Relaxed structures from a DFT study of interstitial La at the 90° Shockley partial in Si (Fd-3m)

They can include metastable forms and reference structures, such as a clean host or a free molecule. Learned potentials proposed many of the starting structures, and made any amorphous part.

The defect in the dipole's cell (LaSi576, charge +3), relaxed in r2SCAN:
577
Lattice="18.8602 -18.9094 0.0129 21.0645 18.9094 -0.0214 0 0 15.3992" pbc="T T T"
Si 19.647 -16.149 0.021
Si 21.839 -15.35 0.022
Si 15.071 -12.995 0.012
Si 21.738 -12.99 0.015
Si 17.293 -12.205 0.017
Si 23.925 -12.163 0.013
Si 10.551 -9.857 0.015
Si 17.256 -9.838 0.012
Si 23.897 -9.819 0.01
Si 19.48 -9.059 0.011
Si 19.505 -6.698 0.013
Si 26.124 -6.696 0.004
Si 8.262 -5.886 0.009
Si 15.064 -5.898 0.005
Si 21.731 -5.918 0.01
Si 28.341 -5.927 0.025
Si 21.823 -3.56 0.011
Si 15.158 -3.531 0.005
Si 3.69 -2.759 0.023
Si 17.429 -2.759 0.004
Si 24.059 -2.797 0.006
Si 17.723 -0.407 0.012
Si 1.103 0.398 0.038
Si 20.251 2.747 0.005
Si 34.014 2.711 0.028
Si 7.342 2.788 0.004
Si 13.741 2.894 0.017
Si 22.5 3.543 0.002
Si 29.368 3.478 0.018
Si 36.233 3.547 0.003
Si 15.948 3.607 0.006
Si 16.013 5.944 0.011
Si 22.615 5.903 0.002
Si 29.378 5.87 -0.006
Si 18.224 6.71 0.003
Si 24.86 6.675 0
Si 31.635 6.653 -0.001
Si 24.895 9.045 0.001
Si 11.641 9.068 -0.007
Si 18.249 9.058 0.008
Si 13.845 9.84 0.026
Si 20.458 9.847 0.001
Si 27.128 9.829 0.009
Si 20.428 12.205 0.002
Si 27.106 12.205 0
Si 16.024 12.94 -0.007
Si 22.638 12.992 -0.002
Si 22.543 15.353 -0.002
Si 18.113 16.14 -0.005
Si 28.39 -3.578 0.058
Si 3.361 -0.399 0.087
Si 7.632 0.426 0.075
Si 13.819 12.178 0.059
Si 30.593 -2.772 0.174
Si 13.34 0.613 0.262
Si 31.409 -0.701 1.14
Si 11.129 0.616 1.257
Si 11.715 -3.428 1.806
Si 10.576 2.867 1.761
Si 16.328 -16.145 1.943
Si 18.533 -15.347 1.945
Si 18.422 -12.988 1.939
Si 25.025 -12.959 1.924
Si 13.903 -12.256 1.938
Si 20.63 -12.202 1.937
Si 13.89 -9.863 1.929
Si 20.591 -9.844 1.934
Si 27.187 -9.817 1.91
Si 16.128 -9.065 1.939
Si 29.407 -9.087 1.929
Si 9.432 -9.042 1.941
Si 22.8 -9.05 1.935
Si 29.406 -6.766 1.938
Si 16.157 -6.688 1.942
Si 22.823 -6.699 1.935
Si 9.434 -6.638 1.929
Si 18.401 -5.913 1.938
Si 25.039 -5.925 1.93
Si 11.684 -5.827 1.869
Si 25.117 -3.575 1.94
Si 18.501 -3.547 1.942
Si 20.749 -2.76 1.933
Si 14.048 -2.704 1.908
Si 33.582 -0.636 1.873
Si 27.604 -0.466 1.924
Si 21.005 -0.404 1.92
Si 23.266 0.391 1.888
Si 37.716 0.404 1.915
Si 23.609 2.736 1.912
Si 4.081 2.759 1.937
Si 16.959 2.756 1.935
Si 32.755 3.381 1.947
Si 19.183 3.546 1.93
Si 25.912 3.476 1.918
Si 6.235 3.607 1.907
Si 12.71 3.731 1.921
Si 32.727 5.8 1.929
Si 19.295 5.903 1.929
Si 25.991 5.859 1.909
Si 12.732 6.039 1.932
Si 28.251 6.623 1.948
Si 14.947 6.745 1.934
Si 21.518 6.696 1.924
Si 8.345 6.769 1.864
Si 28.269 9.028 1.927
Si 14.95 9.075 1.946
Si 21.557 9.058 1.927
Si 17.155 9.847 1.932
Si 23.782 9.843 1.923
Si 17.121 12.191 1.934
Si 23.76 12.21 1.925
Si 19.315 12.989 1.927
Si 25.983 13.006 1.925
Si 19.215 15.343 1.922
Si 21.406 16.143 1.92
Si 21.089 18.503 1.926
Si 31.597 -5.982 2.024
Si 4.839 -3.537 1.951
Si 33.806 -2.954 1.977
Si 27.334 -2.814 1.978
Si 7.063 -2.709 1.957
Si 14.517 -0.375 2.008
Si 4.489 0.412 2.005
Si 16.73 0.401 1.958
Si 30.418 2.619 2.038
Si 31.581 -3.64 2.108
Si 6.798 -0.344 2.11
Si 29.856 0.276 2.543
Si 11.229 -0.344 3.461
Si 9.473 3.683 3.697
Si 26.087 -9.075 3.842
Si 12.773 -9.035 3.846
Si 12.786 -6.635 3.824
Si 10.657 -2.651 3.754
Si 24.273 -0.414 3.825
Si 36.654 -0.411 3.837
Si 26.494 0.367 3.796
Si 34.386 0.365 3.829
Si 13.68 2.782 3.827
Si 22.511 3.541 3.837
Si 36.233 3.542 3.843
Si 22.626 5.905 3.842
Si 9.449 6.007 3.767
Si 24.874 6.679 3.832
Si 24.913 9.057 3.838
Si 27.151 9.857 3.845
Si 27.15 12.25 3.842
Si 22.627 12.983 3.847
Si 22.524 15.343 3.845
Si 19.649 -16.147 3.872
Si 21.84 -15.347 3.872
Si 15.071 -13.004 3.861
Si 21.732 -12.994 3.863
Si 17.293 -12.211 3.862
Si 23.927 -12.199 3.858
Si 10.546 -9.872 3.861
Si 23.886 -9.855 3.857
Si 17.259 -9.846 3.859
Si 19.483 -9.063 3.858
Si 19.511 -6.701 3.858
Si 26.086 -6.748 3.856
Si 28.303 -6.046 3.86
Si 15.045 -5.874 3.863
Si 21.734 -5.911 3.857
Si 8.324 -5.807 3.863
Si 28.319 -3.74 3.887
Si 21.83 -3.554 3.855
Si 34.852 -3.649 3.926
Si 15.114 -3.496 3.87
Si 8.313 -3.392 3.854
Si 3.663 -2.767 3.865
Si 24.054 -2.769 3.855
Si 17.403 -2.746 3.866
Si 3.339 -0.406 3.872
Si 17.694 -0.394 3.921
Si 1.107 0.403 3.853
Si 13.423 0.425 3.901
Si 19.955 0.397 3.87
Si 20.26 2.748 3.851
Si 26.98 2.691 3.88
Si 34.013 2.715 3.854
Si 7.299 2.891 3.858
Si 15.895 3.555 3.854
Si 29.36 5.815 3.899
Si 15.989 5.909 3.858
Si 31.61 6.633 3.855
Si 18.205 6.688 3.851
Si 11.643 6.774 3.853
Si 18.238 9.04 3.854
Si 11.638 9.094 3.861
Si 13.856 9.823 3.878
Si 20.447 9.837 3.851
Si 13.842 12.148 3.912
Si 20.417 12.196 3.852
Si 16.038 12.929 3.886
Si 18.133 16.14 3.86
Si 29.315 3.412 3.966
Si 30.449 -2.865 4.055
Si 7.708 0.602 4.123
Si 29.834 -0.653 4.704
Si 9.908 0.605 5.125
Si 27.608 -0.632 5.577
Si 10.447 2.849 5.629
Si 11.705 -3.438 5.739
Si 8.358 6.746 5.716
Si 16.313 -16.152 5.797
Si 18.522 -15.356 5.797
Si 18.413 -12.996 5.792
Si 25.023 -12.947 5.797
Si 13.942 -12.206 5.784
Si 20.623 -12.211 5.79
Si 20.58 -9.854 5.787
Si 13.911 -9.831 5.77
Si 27.192 -9.831 5.763
Si 16.145 -9.05 5.781
Si 22.788 -9.068 5.781
Si 29.399 -9.068 5.797
Si 9.428 -9.049 5.786
Si 16.171 -6.683 5.778
Si 22.802 -6.722 5.784
Si 29.396 -6.747 5.806
Si 9.433 -6.648 5.784
Si 25.011 -5.958 5.779
Si 31.603 -6.007 5.849
Si 18.412 -5.91 5.78
Si 11.678 -5.835 5.762
Si 4.822 -3.551 5.779
Si 25.058 -3.626 5.787
Si 18.514 -3.549 5.779
Si 27.263 -2.92 5.785
Si 20.759 -2.756 5.778
Si 33.711 -2.808 5.803
Si 7.034 -2.71 5.77
Si 14.008 -2.698 5.818
Si 21.026 -0.404 5.78
Si 33.434 -0.446 5.776
Si 4.328 0.406 5.822
Si 16.568 0.408 5.846
Si 23.253 0.406 5.755
Si 37.75 0.403 5.751
Si 4.085 2.77 5.783
Si 16.945 2.751 5.784
Si 23.582 2.753 5.772
Si 19.179 3.538 5.773
Si 25.853 3.533 5.77
Si 32.867 3.514 5.796
Si 6.244 3.627 5.801
Si 12.658 3.584 5.755
Si 12.702 5.929 5.764
Si 19.292 5.899 5.776
Si 25.968 5.897 5.769
Si 32.786 5.885 5.777
Si 14.914 6.696 5.784
Si 21.519 6.687 5.768
Si 28.224 6.665 5.788
Si 14.938 9.036 5.8
Si 21.557 9.049 5.772
Si 28.258 9.051 5.775
Si 17.151 9.805 5.787
Si 23.782 9.831 5.766
Si 17.133 12.144 5.796
Si 23.756 12.198 5.767
Si 19.318 12.981 5.781
Si 25.976 12.995 5.763
Si 19.231 15.34 5.784
Si 21.422 16.142 5.778
Si 21.138 18.509 5.769
Si 31.58 -3.687 5.91
Si 6.533 -0.377 5.882
Si 14.251 -0.335 5.948
Si 30.641 2.683 5.877
Si 31.256 0.386 6.206
Si 9.814 -0.376 7.31
Si 26.646 0.35 7.516
Si 10.409 -2.682 7.596
Si 24.366 -0.409 7.629
Si 9.467 3.673 7.588
Si 9.44 5.995 7.644
Si 19.657 -16.149 7.72
Si 21.846 -15.349 7.72
Si 15.071 -12.997 7.715
Si 21.74 -12.99 7.714
Si 17.292 -12.205 7.717
Si 23.926 -12.164 7.713
Si 10.547 -9.864 7.713
Si 17.256 -9.838 7.712
Si 23.896 -9.821 7.709
Si 12.782 -9.054 7.696
Si 19.48 -9.057 7.711
Si 26.105 -9.042 7.687
Si 12.809 -6.669 7.674
Si 19.506 -6.694 7.712
Si 26.122 -6.702 7.702
Si 8.261 -5.883 7.706
Si 15.062 -5.899 7.705
Si 21.731 -5.909 7.708
Si 28.337 -5.936 7.724
Si 28.381 -3.592 7.734
Si 34.812 -3.632 7.707
Si 8.186 -3.511 7.698
Si 15.157 -3.532 7.705
Si 21.827 -3.548 7.71
Si 3.694 -2.761 7.723
Si 17.427 -2.758 7.705
Si 24.054 -2.759 7.701
Si 17.72 -0.407 7.711
Si 36.734 -0.412 7.684
Si 1.121 0.4 7.742
Si 19.954 0.397 7.69
Si 34.516 0.362 7.669
Si 20.248 2.748 7.703
Si 27 2.699 7.651
Si 34.021 2.702 7.725
Si 7.342 2.786 7.703
Si 13.741 2.894 7.717
Si 29.315 3.441 7.714
Si 22.494 3.545 7.697
Si 36.235 3.547 7.709
Si 15.949 3.608 7.707
Si 29.355 5.837 7.698
Si 16.013 5.945 7.712
Si 22.612 5.905 7.698
Si 31.606 6.644 7.696
Si 11.646 6.738 7.684
Si 18.226 6.705 7.706
Si 24.854 6.683 7.694
Si 24.892 9.05 7.697
Si 11.643 9.06 7.693
Si 18.253 9.052 7.715
Si 13.852 9.82 7.726
Si 20.461 9.843 7.701
Si 27.123 9.841 7.695
Si 20.432 12.2 7.703
Si 27.103 12.213 7.692
Si 16.026 12.94 7.703
Si 22.642 12.988 7.698
Si 22.549 15.349 7.701
Si 18.115 16.131 7.701
Si 3.373 -0.401 7.787
Si 7.632 0.424 7.774
Si 13.832 12.15 7.759
Si 30.595 -2.849 7.858
Si 13.341 0.613 7.963
Si 31.146 -0.604 8.365
Si 11.13 0.615 8.958
Si 33.336 -0.588 9.447
Si 11.716 -3.425 9.506
Si 27.514 -0.44 9.502
Si 10.576 2.866 9.462
Si 16.344 -16.147 9.638
Si 18.543 -15.346 9.641
Si 18.424 -12.988 9.637
Si 25.024 -12.962 9.624
Si 13.897 -12.256 9.636
Si 20.632 -12.201 9.636
Si 13.889 -9.863 9.627
Si 20.592 -9.842 9.633
Si 27.184 -9.823 9.608
Si 16.127 -9.065 9.638
Si 29.404 -9.099 9.628
Si 9.43 -9.033 9.635
Si 22.8 -9.048 9.634
Si 29.398 -6.78 9.632
Si 16.157 -6.688 9.641
Si 22.822 -6.697 9.632
Si 9.435 -6.632 9.627
Si 18.401 -5.911 9.637
Si 25.036 -5.918 9.624
Si 11.685 -5.822 9.567
Si 25.116 -3.568 9.623
Si 18.502 -3.546 9.642
Si 33.75 -2.886 9.646
Si 20.749 -2.757 9.632
Si 27.327 -2.795 9.646
Si 14.049 -2.702 9.608
Si 21.009 -0.402 9.614
Si 23.266 0.395 9.561
Si 37.746 0.405 9.617
Si 23.601 2.743 9.611
Si 4.082 2.758 9.637
Si 16.96 2.757 9.637
Si 32.731 3.377 9.633
Si 19.186 3.543 9.632
Si 25.89 3.504 9.593
Si 6.235 3.605 9.607
Si 12.711 3.73 9.622
Si 32.722 5.796 9.614
Si 19.297 5.899 9.632
Si 25.98 5.881 9.609
Si 12.733 6.037 9.634
Si 14.948 6.743 9.638
Si 21.52 6.694 9.626
Si 28.232 6.673 9.614
Si 8.344 6.764 9.564
Si 21.559 9.056 9.629
Si 28.26 9.059 9.615
Si 17.155 9.847 9.636
Si 23.783 9.842 9.624
Si 17.121 12.193 9.64
Si 23.762 12.208 9.627
Si 19.319 12.983 9.627
Si 25.985 13.005 9.625
Si 19.22 15.335 9.624
Si 21.411 16.139 9.62
Si 21.109 18.501 9.626
Si 31.595 -6.023 9.717
Si 4.841 -3.538 9.652
Si 7.065 -2.71 9.658
Si 14.52 -0.373 9.709
Si 4.494 0.411 9.707
Si 16.734 0.401 9.661
Si 30.371 2.648 9.688
Si 14.952 9.073 9.654
Si 31.582 -3.704 9.773
Si 6.801 -0.344 9.811
Si 29.678 0.358 9.859
Si 11.229 -0.344 11.162
Si 26.465 0.394 11.412
Si 9.473 3.683 11.398
Si 26.088 -9.072 11.539
Si 12.778 -9.025 11.542
Si 26.086 -6.743 11.548
Si 12.789 -6.628 11.522
Si 28.303 -6.039 11.549
Si 24.061 -2.765 11.545
Si 10.658 -2.651 11.454
Si 24.258 -0.406 11.511
Si 36.629 -0.42 11.491
Si 34.323 0.322 11.453
Si 26.97 2.721 11.55
Si 34.004 2.689 11.522
Si 13.681 2.782 11.529
Si 22.513 3.541 11.54
Si 36.23 3.527 11.525
Si 22.626 5.905 11.547
Si 9.45 6.008 11.468
Si 24.872 6.683 11.537
Si 31.616 6.652 11.539
Si 24.912 9.06 11.545
Si 27.149 9.863 11.546
Si 27.15 12.254 11.546
Si 22.629 12.982 11.549
Si 22.526 15.341 11.546
Si 18.128 16.142 11.548
Si 19.651 -16.147 11.572
Si 21.841 -15.346 11.572
Si 15.071 -13.013 11.552
Si 21.733 -12.993 11.563
Si 17.291 -12.214 11.559
Si 23.928 -12.197 11.558
Si 10.55 -9.859 11.555
Si 23.886 -9.853 11.556
Si 17.26 -9.847 11.557
Si 19.483 -9.063 11.557
Si 19.512 -6.7 11.556
Si 15.048 -5.87 11.562
Si 21.735 -5.91 11.555
Si 8.325 -5.806 11.563
Si 28.326 -3.73 11.551
Si 21.835 -3.553 11.552
Si 34.823 -3.6 11.593
Si 15.117 -3.493 11.57
Si 8.313 -3.392 11.556
Si 3.666 -2.769 11.567
Si 17.406 -2.745 11.567
Si 3.344 -0.408 11.575
Si 17.703 -0.393 11.624
Si 1.115 0.403 11.555
Si 13.424 0.425 11.602
Si 19.968 0.395 11.572
Si 20.263 2.747 11.555
Si 7.299 2.891 11.559
Si 29.275 3.536 11.562
Si 15.896 3.555 11.557
Si 15.99 5.908 11.562
Si 29.341 5.901 11.557
Si 18.206 6.686 11.553
Si 11.643 6.776 11.554
Si 18.239 9.039 11.555
Si 11.637 9.096 11.562
Si 13.855 9.83 11.585
Si 20.449 9.836 11.553
Si 13.837 12.157 11.621
Si 20.419 12.195 11.554
Si 16.024 12.964 11.573
Si 30.473 -2.875 11.691
Si 7.708 0.602 11.825
Si 29.857 -0.621 11.984
Si 31.557 0.779 12.603
Si 9.908 0.605 12.826
Si 27.54 -0.679 13.16
Si 10.447 2.85 13.33
Si 30.701 2.853 13.34
Si 11.706 -3.437 13.439
Si 37.726 0.398 13.417
Si 8.358 6.751 13.416
Si 16.305 -16.155 13.484
Si 18.515 -15.359 13.495
Si 18.41 -12.998 13.489
Si 25.023 -12.945 13.497
Si 13.965 -12.183 13.476
Si 20.62 -12.213 13.488
Si 20.579 -9.856 13.486
Si 13.922 -9.814 13.465
Si 27.193 -9.825 13.462
Si 22.787 -9.071 13.48
Si 29.399 -9.057 13.495
Si 9.432 -9.047 13.484
Si 16.154 -9.041 13.479
Si 16.176 -6.675 13.477
Si 22.8 -6.725 13.482
Si 29.394 -6.732 13.501
Si 9.434 -6.647 13.484
Si 25.011 -5.965 13.476
Si 31.591 -5.962 13.55
Si 18.418 -5.906 13.48
Si 11.679 -5.833 13.462
Si 4.823 -3.552 13.483
Si 25.061 -3.635 13.475
Si 18.519 -3.546 13.479
Si 27.278 -2.957 13.476
Si 20.767 -2.757 13.478
Si 33.699 -2.786 13.494
Si 7.034 -2.711 13.472
Si 14.009 -2.697 13.518
Si 21.039 -0.405 13.487
Si 33.4 -0.427 13.477
Si 4.327 0.406 13.526
Si 16.571 0.407 13.546
Si 23.272 0.404 13.459
Si 16.947 2.75 13.485
Si 4.083 2.771 13.485
Si 23.588 2.752 13.478
Si 19.18 3.538 13.475
Si 25.864 3.525 13.461
Si 6.243 3.628 13.502
Si 12.657 3.585 13.455
Si 32.944 3.574 13.466
Si 12.701 5.931 13.465
Si 19.293 5.899 13.478
Si 25.971 5.894 13.473
Si 32.811 5.931 13.466
Si 14.913 6.701 13.486
Si 21.52 6.687 13.471
Si 28.221 6.676 13.481
Si 14.934 9.043 13.504
Si 21.558 9.05 13.475
Si 28.258 9.06 13.48
Si 17.146 9.816 13.479
Si 23.783 9.831 13.471
Si 17.125 12.159 13.479
Si 23.756 12.199 13.471
Si 19.314 12.985 13.478
Si 25.977 12.992 13.469
Si 19.224 15.343 13.476
Si 21.416 16.145 13.473
Si 21.122 18.511 13.459
Si 31.56 -3.626 13.61
Si 6.532 -0.377 13.585
Si 14.253 -0.335 13.648
La 29.587 0.531 14.904
Si 9.813 -0.377 15.01
Si 10.408 -2.684 15.297
Si 26.614 0.288 15.27
Si 27.007 2.675 15.349
Si 9.467 3.676 15.288
Si 9.44 5.999 15.343
Si 12.788 -9.051 15.395
Si 26.107 -9.037 15.387
Si 12.811 -6.667 15.374
Si 34.816 -3.635 15.389
Si 8.186 -3.513 15.399
Si 24.333 -0.453 15.359
Si 36.716 -0.403 15.357
Si 19.958 0.397 15.392
Si 34.49 0.377 15.37
Si 11.645 6.745 15.383
